Relaxed point defects in ZnGa2GeN4 (P1)

Each is one defect in a periodic cell, named by the atoms that it adds and removes. Nearby atoms may have rearranged, and its site needn't be the most stable one. Unless it was free, the lattice is the bulk crystal's, which may come from another functional.

N in place of one Ge atom (Ga16Ge7N33Zn8, charge -2, atomic moments summing to 0.7 μB), loosely relaxed in r2SCAN:
64
Lattice="-6.3739 5.5014 -5.1832 -6.3754 5.5005 5.1842 6.3806 5.5084 5.1823" pbc="T T T"
Ga -3.207 4.545 -2.582
Ga -7.943 7.288 -2.597
Zn -4.827 7.358 -2.608
N -6.413 6.327 -1.979
Zn -6.156 6.418 0.021
Zn -0.163 6.41 0.025
N -3.174 7.233 -0.013
Ga -7.968 9.114 -0.002
Ga -4.776 9.207 0.03
Ga -1.606 9.194 0.031
Ga -1.652 3.668 0.071
N -1.653 1.787 0.643
N -8.009 7.286 0.632
N -9.573 9.971 0.588
N -3.18 10.202 0.637
N -3.188 4.493 0.726
N -0.023 4.496 0.716
N -4.397 7.418 0.667
N -1.948 7.411 0.725
N -6.403 9.975 0.734
N 0.009 9.969 0.732
N -9.549 11.875 2.436
Ga -7.965 12.817 2.549
Ga -3.212 4.614 2.608
Ge -0.017 4.593 2.582
Ga 3.175 4.607 2.618
Ga -7.945 7.292 2.579
Zn 1.562 7.321 2.569
Ge -6.405 10.099 2.613
Ga -3.204 10.138 2.605
Ge 0.023 10.09 2.61
Zn -4.82 12.814 2.566
Zn -4.685 7.29 2.68
Ga -1.723 7.272 2.682
N -6.403 6.335 3.124
N -0.091 6.35 3.103
N -1.526 3.634 3.231
N -1.571 9.201 3.215
N -4.825 9.295 3.23
N -6.463 11.843 3.202
N 1.544 3.784 3.268
N 3.246 6.415 3.296
N -7.932 9.138 3.253
N 1.547 9.227 3.269
N -3.136 11.928 3.308
N -3.145 6.328 3.516
Zn -6.357 6.387 5.139
Zn 0.001 6.403 5.117
Ge 3.188 6.479 5.176
Ga -4.806 9.177 5.172
Ga -1.563 9.203 5.179
Ga 1.653 9.168 5.239
Ge -3.193 11.95 5.181
Ga -4.795 14.605 5.165
Ge -3.191 6.412 5.52
N 1.653 7.294 5.741
N -4.777 7.391 5.7
N -4.747 12.781 5.74
N -1.581 7.416 5.758
N -3.183 10.158 5.825
N 0.024 10.018 5.897
Ge 0.009 10.089 7.765
N -1.56 9.18 8.426
N 1.519 9.227 8.424

N in place of one Ge atom (Ga16Ge7N33Zn8, charge -4, atomic moments summing to 0.7 μB), loosely relaxed in r2SCAN:
64
Lattice="-6.3739 5.5014 -5.1832 -6.3754 5.5005 5.1842 6.3806 5.5084 5.1823" pbc="T T T"
Ga -7.863 7.12 -2.566
Zn -4.806 7.388 -2.584
N -6.324 6.2 -2.019
N -3.091 6.4 -1.939
N -7.69 8.803 -1.742
Ge -3.223 6.508 -0.089
Zn -6.34 6.391 -0.025
Zn 0.027 6.504 0.03
Ga -4.832 9.223 -0.044
Ga -1.596 9.17 -0.009
Ga -7.861 9.179 0.121
Ga -1.561 3.74 0.419
N -3.321 4.747 0.534
N -4.714 7.369 0.545
N -1.718 7.366 0.637
N -9.534 10.185 0.607
N -3.14 10.192 0.628
N -1.63 1.788 0.687
N -8.024 7.298 0.662
N 0.029 9.961 0.681
N -6.343 10.01 0.918
N -1.651 4.134 2.418
Ga -3.362 4.85 2.496
Zn -4.822 7.398 2.525
Ga 3.144 4.596 2.639
Ga -1.523 7.245 2.609
Zn 1.565 7.215 2.577
Ga -7.956 7.322 2.603
Ge 0.054 9.998 2.559
Ga -9.535 10.091 2.608
Ga -3.166 10.101 2.567
Ga -7.935 12.833 2.559
Zn -4.731 12.859 2.556
Ge -6.372 10.107 2.982
N -6.406 6.337 3.143
N -6.381 11.977 3.136
N -0.029 6.454 3.228
N -8.015 9.122 3.222
N -4.692 9.233 3.208
N -1.544 9.197 3.199
N 1.611 9.216 3.184
N 1.737 3.661 3.294
N 3.29 6.4 3.309
N -3.191 6.548 3.322
N -3.114 11.881 3.309
Zn 0.036 6.327 5.142
Ga 1.592 9.14 5.113
N -6.358 10.068 5.097
Zn -6.342 6.405 5.151
Ge -3.194 6.485 5.176
Ge 3.23 6.471 5.168
Ga -4.748 9.163 5.184
Ga -1.584 9.162 5.16
Ge -3.156 11.951 5.176
Ga -4.719 14.679 5.159
N -4.63 12.88 5.742
N -4.706 7.342 5.77
N -1.697 7.372 5.82
N 1.741 7.362 5.755
N -3.148 10.166 5.828
N 0.005 9.964 5.882
Ge 0.006 10.1 7.754
N -1.505 9.19 8.397
N 1.58 9.312 8.402

Zn in place of one N atom (Ga16Ge8N31Zn9, charge +1), loosely relaxed in r2SCAN:
64
Lattice="-6.3739 5.5014 -5.1832 -6.3754 5.5005 5.1842 6.3806 5.5084 5.1823" pbc="T T T"
Ga -7.947 7.328 -2.655
N -6.342 6.379 -2.207
N -3.062 6.371 -1.852
Zn -4.731 7.417 -1.792
Zn -0.333 0.715 -0.25
Ga -1.578 3.687 -0.008
Zn -6.369 6.339 -0.002
Ge -3.093 6.407 0.038
Ga -7.881 9.094 -0.03
Ga -1.599 9.155 -0.025
Ga -4.746 9.272 0.077
N -4.659 7.353 0.451
N -1.708 1.855 0.592
N -3.194 4.629 0.633
N -8.003 7.284 0.59
N -9.441 9.974 0.609
N -3.134 10.206 0.63
N -0.108 4.677 0.696
N -1.663 7.389 0.664
N -6.369 10 0.717
N 0.02 9.978 0.658
Zn 1.329 1.7 1.088
Ga -7.95 7.325 2.523
Zn 1.595 7.333 2.536
Ge 0.038 10.084 2.536
Ga -7.945 12.809 2.534
Ga -3.179 4.601 2.601
Ge -0.002 4.652 2.559
Zn -4.749 7.349 2.564
Ga -1.564 7.322 2.604
Ga -9.542 10.088 2.565
Ge -6.368 10.12 2.581
Ga -3.17 10.144 2.606
Zn -4.764 12.829 2.55
N -6.397 6.331 3.049
N -6.407 11.87 3.125
N -1.519 3.664 3.187
N -0.028 6.377 3.167
N -7.905 9.165 3.211
N -1.528 9.208 3.2
N -4.803 9.287 3.209
N 1.578 9.276 3.202
N 1.569 3.872 3.283
N -3.115 6.398 3.278
N 3.272 6.433 3.265
N -3.086 11.936 3.271
Ge 3.147 6.482 5.128
Ga 1.594 9.154 5.144
Zn -6.352 12.006 5.122
Ge -3.173 11.965 5.137
Ge -3.21 6.283 5.188
Zn -0.014 6.418 5.159
Ga -1.629 9.14 5.17
Ga -4.902 9.269 5.191
Ga -4.728 14.65 5.15
N 1.662 7.35 5.729
N -4.665 12.849 5.725
N -1.72 7.325 5.787
N -0.011 9.955 5.848
N -3.193 10.181 5.78
Ga -3.183 10.144 7.744
Ge 0.029 10.063 7.714
N -1.552 9.18 8.369
N 1.574 9.26 8.392

Zn in place of one N atom (Ga16Ge8N31Zn9, charge +3), loosely relaxed in r2SCAN:
64
Lattice="-6.3739 5.5014 -5.1832 -6.3754 5.5005 5.1842 6.3806 5.5084 5.1823" pbc="T T T"
Ga -7.985 7.343 -2.635
N -6.327 6.414 -2.288
N -3.048 6.371 -1.846
Zn -4.709 7.389 -1.7
Ga -1.585 3.656 -0.031
Ge -3.072 6.391 0.043
Ga -1.594 9.122 -0.025
Ga -7.949 9.187 -0.02
Zn -6.39 6.39 0.051
Ga -4.757 9.276 0.071
N -4.644 7.351 0.447
N -1.68 1.838 0.593
N -3.159 4.622 0.644
N -8.047 7.357 0.577
N -9.567 10.16 0.612
N -3.137 10.184 0.618
N 0.019 4.437 0.712
N -1.621 7.337 0.663
N -6.383 10.009 0.715
N 0.01 9.978 0.656
Zn 1.102 1.653 1.238
Ga -7.978 7.331 2.514
Zn -4.781 7.337 2.513
Ge 0.039 10.08 2.533
Ga -3.194 4.609 2.61
Ge 0.009 4.618 2.592
Ga -1.552 7.328 2.598
Zn 1.595 7.331 2.553
Ga -9.557 10.107 2.587
Ge -6.378 10.112 2.578
Ga -3.15 10.138 2.579
Ga -7.926 12.804 2.568
Zn -4.769 12.824 2.553
N -6.416 6.334 3.014
N -1.543 3.684 3.2
N -0.036 6.352 3.154
N -7.919 9.168 3.194
N -1.518 9.209 3.195
N -4.792 9.258 3.189
N 1.576 9.279 3.204
N -6.394 11.846 3.153
N 1.578 3.829 3.259
N -3.145 6.437 3.281
N 3.266 6.421 3.267
N -3.093 11.917 3.274
Zn -6.755 6.154 4.874
Ge -3.17 6.438 5.138
Ge 3.152 6.468 5.128
Ga 1.613 9.159 5.145
Ga -4.75 9.341 5.089
Zn -6.324 11.929 5.148
Ge -3.177 11.981 5.133
Ga -4.766 14.643 5.137
Zn 0.011 6.42 5.153
Ga -1.572 9.17 5.158
N 1.675 7.352 5.732
N -4.67 12.843 5.737
N -1.709 7.36 5.807
N 0.016 9.99 5.834
N -3.154 10.17 5.79
Ge 0.03 10.058 7.704
Ga -3.167 10.131 7.767
N -1.54 9.171 8.37
N 1.571 9.259 8.386

Zn in place of one N atom (Ga16Ge8N31Zn9, charge +5), loosely relaxed in r2SCAN:
64
Lattice="-6.3739 5.5014 -5.1832 -6.3754 5.5005 5.1842 6.3806 5.5084 5.1823" pbc="T T T"
Zn -5.126 7.66 -2.948
Ga -7.998 7.361 -2.615
N -6.408 6.395 -2.032
N -4.734 4.09 -1.869
Zn -4.599 5.999 -1.251
Ga -4.735 9.212 -0.059
Ga -1.543 3.674 0.025
Ga -7.89 9.185 -0.038
Ga -1.579 9.212 -0.011
Zn -6.549 6.417 0.129
N -4.623 7.273 0.284
N -9.525 10.181 0.543
N -1.658 1.857 0.637
N -3.158 10.169 0.612
N 0.029 4.52 0.704
N -3.136 4.638 0.707
Ge -3.052 6.477 0.698
N -8.102 7.417 0.669
N -1.549 7.427 0.724
N -6.328 9.982 0.697
N 0.015 10.036 0.676
Ga -9.476 9.745 2.377
Ga -7.685 12.983 2.424
Zn 1.644 7.259 2.55
Ge -0.045 10.148 2.506
Ge 0.016 4.68 2.568
Ga -7.941 7.296 2.599
Ge -6.348 10.104 2.55
Ga -3.178 10.169 2.575
Zn -4.768 12.833 2.591
Ga -3.167 4.545 2.708
Zn -4.808 7.391 2.744
Ga -1.451 7.403 2.7
N -6.395 6.365 3.116
N -1.5 3.702 3.212
N 1.571 3.817 3.197
N -3.082 6.437 3.21
N 0.026 6.397 3.201
N -7.893 9.184 3.229
N -4.789 9.308 3.189
N -1.528 9.251 3.229
N -6.475 11.836 3.182
N 3.273 6.441 3.312
N -3.12 11.949 3.305
Zn -6.379 6.426 5.121
Ge -3.164 6.482 5.131
Ga -4.74 9.261 5.128
Ga -4.799 14.679 5.147
Zn 0.071 6.396 5.179
Ge 3.216 6.468 5.175
Ga -1.585 9.244 5.184
Zn -6.316 11.928 5.177
Ge -3.194 12.005 5.169
Ga 1.618 9.13 5.286
N -4.677 7.387 5.602
N 1.709 7.338 5.77
N -1.661 7.38 5.761
N -3.159 10.216 5.803
N -4.682 12.901 5.773
N 0.025 10.012 5.899
Ge 0.044 10.13 7.768
Ga -3.174 10.159 7.762
N -1.539 9.205 8.391
N 1.561 9.262 8.413

Zn in place of one N atom (Ga16Ge8N31Zn9, charge -1), loosely relaxed in r2SCAN:
64
Lattice="-6.3739 5.5014 -5.1832 -6.3754 5.5005 5.1842 6.3806 5.5084 5.1823" pbc="T T T"
Zn -5.103 7.559 -2.841
Ga -3.285 4.428 -2.666
Ga -7.976 7.31 -2.605
N -6.398 6.359 -2.016
Zn -3.263 6.517 -1.99
Ga -1.62 3.689 0.024
Zn -0.053 6.447 -0.023
Zn -6.3 6.455 0.005
Ga -7.931 9.144 0
Ga -4.78 9.159 0.031
Ga -1.574 9.159 0.021
Ge -3.203 6.484 0.177
N -9.548 10.075 0.503
N -1.667 1.843 0.641
N -8.045 7.332 0.64
N -3.172 10.181 0.617
N -0.009 4.505 0.712
N -4.728 7.41 0.744
N -6.384 10.014 0.722
N 0.019 10.017 0.723
N -3.177 4.622 0.778
N -1.65 7.4 0.787
Ga -7.87 13.059 2.43
Zn 1.572 7.257 2.547
Ge -0.018 4.639 2.584
Ga 3.209 4.601 2.629
Ga -7.933 7.293 2.582
Ge -6.421 10.143 2.589
Ge 0.027 10.097 2.59
Ga -3.205 10.162 2.582
Zn -4.798 12.85 2.576
Ga -3.176 4.612 2.707
Zn -4.746 7.411 2.711
Ga -1.575 7.356 2.694
N -6.477 11.903 3.143
N -1.515 3.651 3.227
N -0.054 6.341 3.178
N -6.374 6.408 3.169
N -7.92 9.129 3.232
N -1.574 9.261 3.219
N -4.831 9.374 3.243
N 1.536 3.814 3.254
N 3.258 6.419 3.293
N 1.458 9.11 3.254
N -3.132 11.947 3.305
N -3.112 6.418 3.374
Zn -6.372 6.396 5.147
Zn 0.073 6.413 5.157
Ge 3.201 6.47 5.16
Ga -4.772 9.237 5.157
Ga 1.626 9.181 5.198
Ga -1.563 9.258 5.166
Ge -3.186 11.978 5.178
Ga -4.8 14.649 5.157
Ge -3.145 6.452 5.262
N -4.701 7.393 5.643
N -1.582 7.422 5.67
N -4.709 12.832 5.731
N 1.714 7.351 5.766
N -3.171 10.189 5.831
N 0.034 10.041 5.893
Ge 0.078 10.199 7.763
N -1.449 9.344 8.423
N 1.555 9.27 8.418

Zn in place of one N atom (Ga16Ge8N31Zn9, charge -3), loosely relaxed in r2SCAN:
64
Lattice="-6.3739 5.5014 -5.1832 -6.3754 5.5005 5.1842 6.3806 5.5084 5.1823" pbc="T T T"
Ga -3.21 4.508 -2.6
Ga -7.949 7.319 -2.634
Zn -4.702 7.357 -2.591
N -6.407 6.407 -2.035
N -3.149 6.246 -1.896
Ga -4.721 9.187 -0.05
Ga -1.595 3.646 -0.033
Zn -6.343 6.466 -0.041
Ge -3.131 6.451 -0.042
Ga -7.976 9.145 0
Ga -1.606 9.171 0.163
N -4.636 7.366 0.492
N -1.68 1.837 0.614
N -3.153 4.644 0.613
N -8.084 7.33 0.635
N -9.568 10.125 0.622
N -0.03 4.472 0.689
N -6.369 9.924 0.69
N -1.675 7.284 0.78
N 0.023 10.035 0.828
N -3.25 10.229 0.766
Ga 3.021 4.73 2.54
Zn -4.693 7.362 2.483
Zn 1.521 7.366 2.523
Ga -7.911 12.594 2.499
Ga -3.15 4.624 2.571
Ge -0.062 4.609 2.559
Ga -7.951 7.228 2.588
Ge -6.327 9.972 2.559
Zn -4.859 12.877 2.586
Ga -1.584 7.339 2.693
Ge 0.011 10.139 2.678
Ga -3.192 10.161 2.701
N -6.298 6.49 3.125
N -6.355 11.671 3.144
N -1.572 3.667 3.212
N 1.429 3.789 3.213
N -0.044 6.337 3.157
N -7.921 9.113 3.19
N -4.77 9.208 3.239
N 1.544 9.237 3.242
N -3.138 6.392 3.287
N 3.155 6.563 3.313
N -1.554 9.213 3.319
N -3.131 11.992 3.271
Zn -6.357 6.377 5.135
Ge -3.208 6.417 5.144
Zn -6.412 11.931 5.129
Ge -3.229 12.003 5.123
Ga -4.84 14.696 5.148
Zn 0.062 6.36 5.154
Ge 3.166 6.46 5.18
Ga -4.808 9.134 5.167
Ga 1.614 9.164 5.168
Ga -1.591 9.176 5.45
N -1.653 7.224 5.689
N -3.292 10.229 5.693
N -4.735 12.877 5.71
N -4.679 7.33 5.766
N 1.67 7.361 5.769
N 0.094 10.091 5.799
Ge 0.098 10.192 7.745
Zn -1.63 9.124 8.364
N 1.684 9.309 8.404

Zn in place of one N atom (Ga16Ge8N31Zn9, charge +2, atomic moments summing to 0.7 μB), loosely relaxed in r2SCAN:
64
Lattice="-6.3739 5.5014 -5.1832 -6.3754 5.5005 5.1842 6.3806 5.5084 5.1823" pbc="T T T"
Ga -7.963 7.338 -2.648
N -6.312 6.411 -2.3
N -3.051 6.369 -1.849
Zn -4.713 7.405 -1.73
Zn -0.362 0.678 -0.279
Ga -1.584 3.673 -0.019
Zn -6.372 6.369 0.045
Ge -3.079 6.397 0.041
Ga -7.917 9.141 -0.023
Ga -1.599 9.136 -0.025
Ga -4.752 9.28 0.072
N -4.648 7.355 0.446
N -1.696 1.848 0.589
N -3.179 4.626 0.639
N -8.024 7.319 0.581
N -9.503 10.062 0.609
N -3.136 10.197 0.625
N -0.052 4.578 0.701
N -1.642 7.362 0.666
N -6.376 10.004 0.719
N 0.015 9.971 0.651
Zn 1.212 1.668 1.18
Ga -7.966 7.329 2.519
Zn -4.767 7.346 2.536
Zn 1.593 7.332 2.544
Ge 0.042 10.085 2.528
Ga -7.934 12.806 2.549
Ga -3.187 4.606 2.607
Ge -0.001 4.64 2.575
Ga -1.559 7.327 2.605
Ga -9.547 10.095 2.575
Ge -6.37 10.116 2.583
Ga -3.161 10.139 2.595
Zn -4.763 12.825 2.552
N -6.408 6.332 3.031
N -6.399 11.859 3.139
N -1.532 3.675 3.195
N -0.034 6.367 3.165
N -7.911 9.166 3.203
N -1.52 9.214 3.196
N -4.797 9.271 3.205
N 1.577 9.279 3.202
N 1.57 3.852 3.268
N -3.133 6.419 3.281
N 3.267 6.426 3.266
N -3.083 11.926 3.272
Ge 3.148 6.477 5.127
Ga 1.602 9.156 5.144
Zn -6.336 11.964 5.138
Ge -3.176 11.968 5.135
Ga -4.747 14.64 5.141
Ge -3.197 6.363 5.165
Zn -0.006 6.419 5.16
Ga -1.603 9.156 5.163
Ga -4.829 9.283 5.15
N 1.667 7.351 5.731
N -4.665 12.843 5.731
N -1.718 7.342 5.796
N 0 9.974 5.839
N -3.176 10.171 5.784
Ge 0.028 10.059 7.709
Ga -3.176 10.137 7.754
N -1.547 9.174 8.369
N 1.572 9.259 8.387

Zn in place of one N atom (Ga16Ge8N31Zn9, charge -2, atomic moments summing to 0.7 μB), loosely relaxed in r2SCAN:
64
Lattice="-6.3739 5.5014 -5.1832 -6.3754 5.5005 5.1842 6.3806 5.5084 5.1823" pbc="T T T"
Ga -3.209 4.524 -2.601
Ga -7.954 7.314 -2.636
Zn -4.75 7.346 -2.594
N -6.421 6.392 -2.027
N -3.167 6.278 -1.889
Ga -1.592 3.648 -0.025
Zn -6.342 6.468 -0.038
Ge -3.143 6.454 -0.024
Ga -7.974 9.151 0
Ga -4.735 9.186 -0.032
Ga -1.598 9.161 0.215
N -4.644 7.368 0.511
N -1.679 1.834 0.608
N -3.152 4.649 0.615
N -8.078 7.336 0.637
N -9.56 10.143 0.623
N -0.026 4.483 0.692
N -6.376 9.948 0.698
N -1.674 7.276 0.777
N 0.037 10.029 0.833
N -3.244 10.214 0.764
Ga 2.973 4.651 2.496
Zn 1.557 7.339 2.534
Zn -4.714 7.374 2.503
Ga -7.991 12.589 2.459
Ga -3.141 4.632 2.575
Ge -0.068 4.61 2.563
Ga -7.941 7.236 2.583
Ge -6.352 10.024 2.563
Zn -4.833 12.873 2.572
Ga -1.576 7.334 2.687
Ge 0.028 10.131 2.677
Ga -3.198 10.16 2.697
N -6.31 6.455 3.127
N -6.406 11.753 3.136
N -1.571 3.665 3.212
N 1.415 3.773 3.226
N -0.037 6.339 3.159
N -7.926 9.126 3.195
N -4.804 9.245 3.238
N 1.567 9.223 3.239
N -3.136 6.407 3.29
N 3.2 6.459 3.297
N -1.549 9.21 3.299
N -3.134 11.983 3.275
Zn -6.356 6.369 5.14
Ge -3.215 6.431 5.142
Zn -6.404 11.935 5.142
Ge -3.219 12.005 5.127
Zn 0.059 6.373 5.152
Ge 3.178 6.439 5.175
Ga -4.815 9.139 5.162
Ga 1.632 9.157 5.164
Ga -4.825 14.693 5.155
Ga -1.573 9.197 5.374
N -1.659 7.265 5.704
N -3.271 10.218 5.691
N -4.725 12.872 5.717
N -4.685 7.338 5.764
N 1.684 7.351 5.753
N 0.104 10.082 5.787
Ge 0.144 10.17 7.72
Zn -1.614 9.153 8.413
N 1.699 9.298 8.405

Zn in place of one Ga atom (Ga15Ge8N32Zn9, charge -1), relaxed in r2SCAN:
64
Lattice="-6.3739 5.5014 -5.1832 -6.3754 5.5005 5.1842 6.3806 5.5084 5.1823" pbc="T T T"
Ga -3.195 4.614 -2.575
Ga -7.958 7.305 -2.605
Zn -4.793 7.34 -2.61
N -6.429 6.333 -2.027
N -3.127 6.41 -1.889
Ga -1.587 3.659 0.01
Zn -6.364 6.405 -0.015
Ge -3.191 6.458 -0.02
Ga -7.968 9.159 0.011
Ga -4.785 9.16 -0.021
Ga -1.586 9.17 -0.008
N -1.681 1.843 0.641
N -3.183 4.66 0.625
N -8.064 7.339 0.633
N -4.691 7.34 0.565
N -1.683 7.345 0.635
N -9.558 10.163 0.632
N -3.179 10.165 0.627
N -0.004 4.485 0.712
N -6.383 9.986 0.713
N 0.005 9.992 0.712
Ga -3.198 4.618 2.602
Ge 0.008 4.587 2.593
Zn 3.178 4.602 2.593
Ga -7.974 7.288 2.583
Zn -4.795 7.326 2.57
Ga -1.578 7.305 2.575
Zn 1.6 7.314 2.57
Ge -6.368 10.093 2.582
Ga -3.195 10.12 2.602
Ge 0.007 10.1 2.582
Ga -7.945 12.816 2.583
Zn -4.789 12.836 2.574
N -6.423 6.336 3.149
N -1.575 3.67 3.219
N -0.051 6.341 3.15
N -7.927 9.174 3.219
N -1.549 9.169 3.209
N -4.819 9.258 3.227
N 1.56 9.272 3.232
N -6.415 11.833 3.155
N 1.499 3.728 3.25
N -3.131 6.412 3.299
N 3.243 6.467 3.313
N -3.129 11.921 3.283
Zn -6.365 6.406 5.16
Zn 0.016 6.409 5.161
Ge -3.191 6.459 5.17
Ge 3.186 6.464 5.152
Ga -4.77 9.168 5.185
Ga -1.599 9.176 5.197
Ga 1.592 9.158 5.179
Zn -6.359 11.908 5.166
Ge -3.19 11.943 5.159
Ga -4.778 14.661 5.178
N -4.696 7.34 5.743
N -3.18 10.16 5.738
N -4.688 12.846 5.739
N -1.679 7.345 5.817
N 1.682 7.346 5.754
N 0.002 9.989 5.895
Ge 0.002 10.091 7.775
N -1.488 9.138 8.421
N 1.574 9.273 8.416

Zn in place of one Ge atom (Ga16Ge7N32Zn9, charge -2), relaxed in r2SCAN:
64
Lattice="-6.3739 5.5014 -5.1832 -6.3754 5.5005 5.1842 6.3806 5.5084 5.1823" pbc="T T T"
Ga -3.193 4.615 -2.582
Ga -7.976 7.328 -2.596
Zn -4.789 7.355 -2.608
N -6.432 6.343 -2.041
N -3.116 6.394 -1.88
Ga -1.565 3.673 0.01
Zn -6.36 6.407 -0.032
Ge -3.192 6.449 -0.013
Ga -7.967 9.155 -0.023
Ga -4.775 9.15 -0.035
Ga -1.593 9.169 0.009
N -1.686 1.838 0.631
N -0.003 4.498 0.588
N -3.186 4.655 0.631
N -8.055 7.326 0.64
N -4.696 7.325 0.576
N -1.692 7.356 0.632
N -9.56 10.167 0.637
N -3.171 10.174 0.637
N -6.377 9.975 0.71
N 0.002 9.987 0.715
Ga -3.173 4.595 2.617
Zn 0.008 4.595 2.583
Ga 3.16 4.6 2.618
Ga -7.963 7.297 2.574
Zn -4.785 7.321 2.574
Ga -1.552 7.3 2.59
Zn 1.564 7.32 2.566
Ge -6.37 10.092 2.582
Ga -3.2 10.117 2.599
Ge 0.004 10.105 2.59
Ga -7.957 12.81 2.584
Zn -4.782 12.839 2.583
N -6.418 11.847 3.136
N -6.427 6.339 3.158
N -0.038 6.455 3.19
N -7.942 9.158 3.194
N -1.567 9.2 3.221
N -4.809 9.25 3.211
N 1.567 9.292 3.236
N -1.673 3.607 3.257
N 1.667 3.695 3.268
N -3.134 6.41 3.296
N 3.252 6.415 3.296
N -3.141 11.894 3.299
Zn 0.016 6.404 5.13
Zn -6.367 6.411 5.174
Ge -3.191 6.455 5.163
Ge 3.187 6.461 5.165
Ga -4.813 9.167 5.18
Ga -1.597 9.165 5.192
Ga 1.602 9.158 5.178
Zn -6.362 11.887 5.18
Ge -3.187 11.952 5.165
Ga -4.773 14.668 5.176
N -4.693 7.335 5.738
N -4.681 12.857 5.733
N 1.695 7.35 5.763
N -1.694 7.353 5.832
N -3.18 10.162 5.814
N 0 9.986 5.891
Ge 0.007 10.104 7.766
N -1.529 9.176 8.404
N 1.546 9.278 8.416

Zn in place of one Ge atom (Ga16Ge7N32Zn9, charge -1, atomic moments summing to 0.8 μB), loosely relaxed in r2SCAN:
64
Lattice="-6.3739 5.5014 -5.1832 -6.3754 5.5005 5.1842 6.3806 5.5084 5.1823" pbc="T T T"
Ga -3.197 4.612 -2.585
Ga -7.969 7.333 -2.598
Zn -4.793 7.359 -2.612
N -6.427 6.347 -2.036
N -3.134 6.402 -1.886
Ga -1.573 3.68 0.009
Zn -6.363 6.407 -0.025
Ge -3.198 6.45 -0.015
Ga -7.973 9.159 -0.013
Ga -4.771 9.154 -0.016
Ga -1.59 9.167 0.007
N -1.688 1.846 0.633
N -0.006 4.507 0.606
N -3.192 4.656 0.626
N -8.056 7.332 0.64
N -4.698 7.331 0.575
N -1.69 7.348 0.63
N -9.567 10.168 0.636
N -3.167 10.171 0.639
N -6.378 9.977 0.713
N 0.002 9.989 0.712
Ga -3.187 4.596 2.613
Zn 0.02 4.553 2.568
Ga 3.184 4.601 2.613
Ga -7.958 7.298 2.575
Zn -4.789 7.323 2.576
Ga -1.579 7.299 2.576
Zn 1.594 7.319 2.556
Ge -6.372 10.091 2.587
Ga -3.197 10.115 2.6
Ge 0.004 10.109 2.583
Ga -7.959 12.805 2.579
Zn -4.784 12.831 2.577
N -6.421 11.846 3.134
N -6.426 6.337 3.159
N -0.026 6.452 3.206
N -7.944 9.162 3.199
N -1.554 9.183 3.219
N -4.81 9.254 3.215
N 1.557 9.268 3.232
N -1.656 3.637 3.255
N 1.664 3.723 3.276
N -3.135 6.407 3.297
N 3.253 6.412 3.296
N -3.131 11.9 3.296
Zn -6.368 6.413 5.173
Zn 0.01 6.384 5.163
Ge -3.2 6.457 5.166
Ge 3.192 6.457 5.166
Ga -4.807 9.178 5.178
Ga -1.593 9.165 5.195
Ga 1.597 9.158 5.181
Zn -6.362 11.896 5.164
Ge -3.183 11.955 5.165
Ga -4.776 14.667 5.173
N -4.698 7.347 5.743
N 1.685 7.34 5.747
N -4.683 12.851 5.737
N -1.691 7.346 5.821
N -3.175 10.163 5.811
N 0 9.988 5.891
Ge 0.009 10.102 7.766
N -1.529 9.169 8.401
N 1.547 9.268 8.413

Ga in place of one N atom (Ga17Ge8N31Zn8, charge +2), loosely relaxed in r2SCAN:
64
Lattice="-6.3739 5.5014 -5.1832 -6.3754 5.5005 5.1842 6.3806 5.5084 5.1823" pbc="T T T"
Ga -7.953 7.343 -2.666
N -6.268 6.428 -2.395
N -3.056 6.367 -1.851
Zn -4.707 7.429 -1.729
Zn -0.405 0.667 -0.287
Ga -1.587 3.689 -0.014
Ge -3.081 6.397 0.043
Ga -7.887 9.101 -0.029
Ga -1.609 9.139 -0.026
Zn -6.35 6.353 0.074
Ga -4.751 9.29 0.08
N -4.651 7.358 0.445
N -1.712 1.856 0.579
N -3.195 4.627 0.638
N -8.002 7.287 0.58
N -9.457 9.986 0.61
N 0.019 9.964 0.637
N -3.136 10.205 0.631
N -0.104 4.658 0.702
N -1.66 7.379 0.677
N -6.374 10.001 0.725
Ga 1.271 1.68 1.105
Ga -7.959 7.331 2.519
Zn 1.592 7.331 2.539
Ge 0.049 10.079 2.513
Ga -7.936 12.806 2.546
Ga -3.183 4.602 2.605
Ge -0.009 4.658 2.569
Ga -1.565 7.331 2.616
Zn -4.752 7.351 2.564
Ga -9.541 10.084 2.571
Ge -6.369 10.118 2.588
Ga -3.166 10.142 2.605
Zn -4.756 12.823 2.556
N -6.4 6.329 3.035
N -6.398 11.866 3.134
N -1.523 3.669 3.19
N -0.034 6.38 3.177
N -7.907 9.165 3.209
N -1.516 9.226 3.199
N -4.801 9.279 3.227
N 1.577 9.279 3.2
N 1.567 3.872 3.277
N -3.126 6.405 3.299
N 3.27 6.432 3.264
N -3.065 11.931 3.271
Ge 3.134 6.482 5.125
Ga 1.595 9.153 5.142
Zn -6.35 12 5.131
Ge -3.17 11.962 5.136
Ga -4.731 14.631 5.138
Ge -3.185 6.276 5.193
Zn -0.014 6.418 5.168
Ga -1.625 9.146 5.168
Ga -4.893 9.318 5.191
N 1.658 7.352 5.735
N -4.66 12.839 5.729
N -1.733 7.332 5.798
N -0.011 9.959 5.842
N -3.194 10.171 5.784
Ge 0.03 10.052 7.713
Ga -3.179 10.144 7.751
N -1.553 9.176 8.369
N 1.576 9.255 8.387
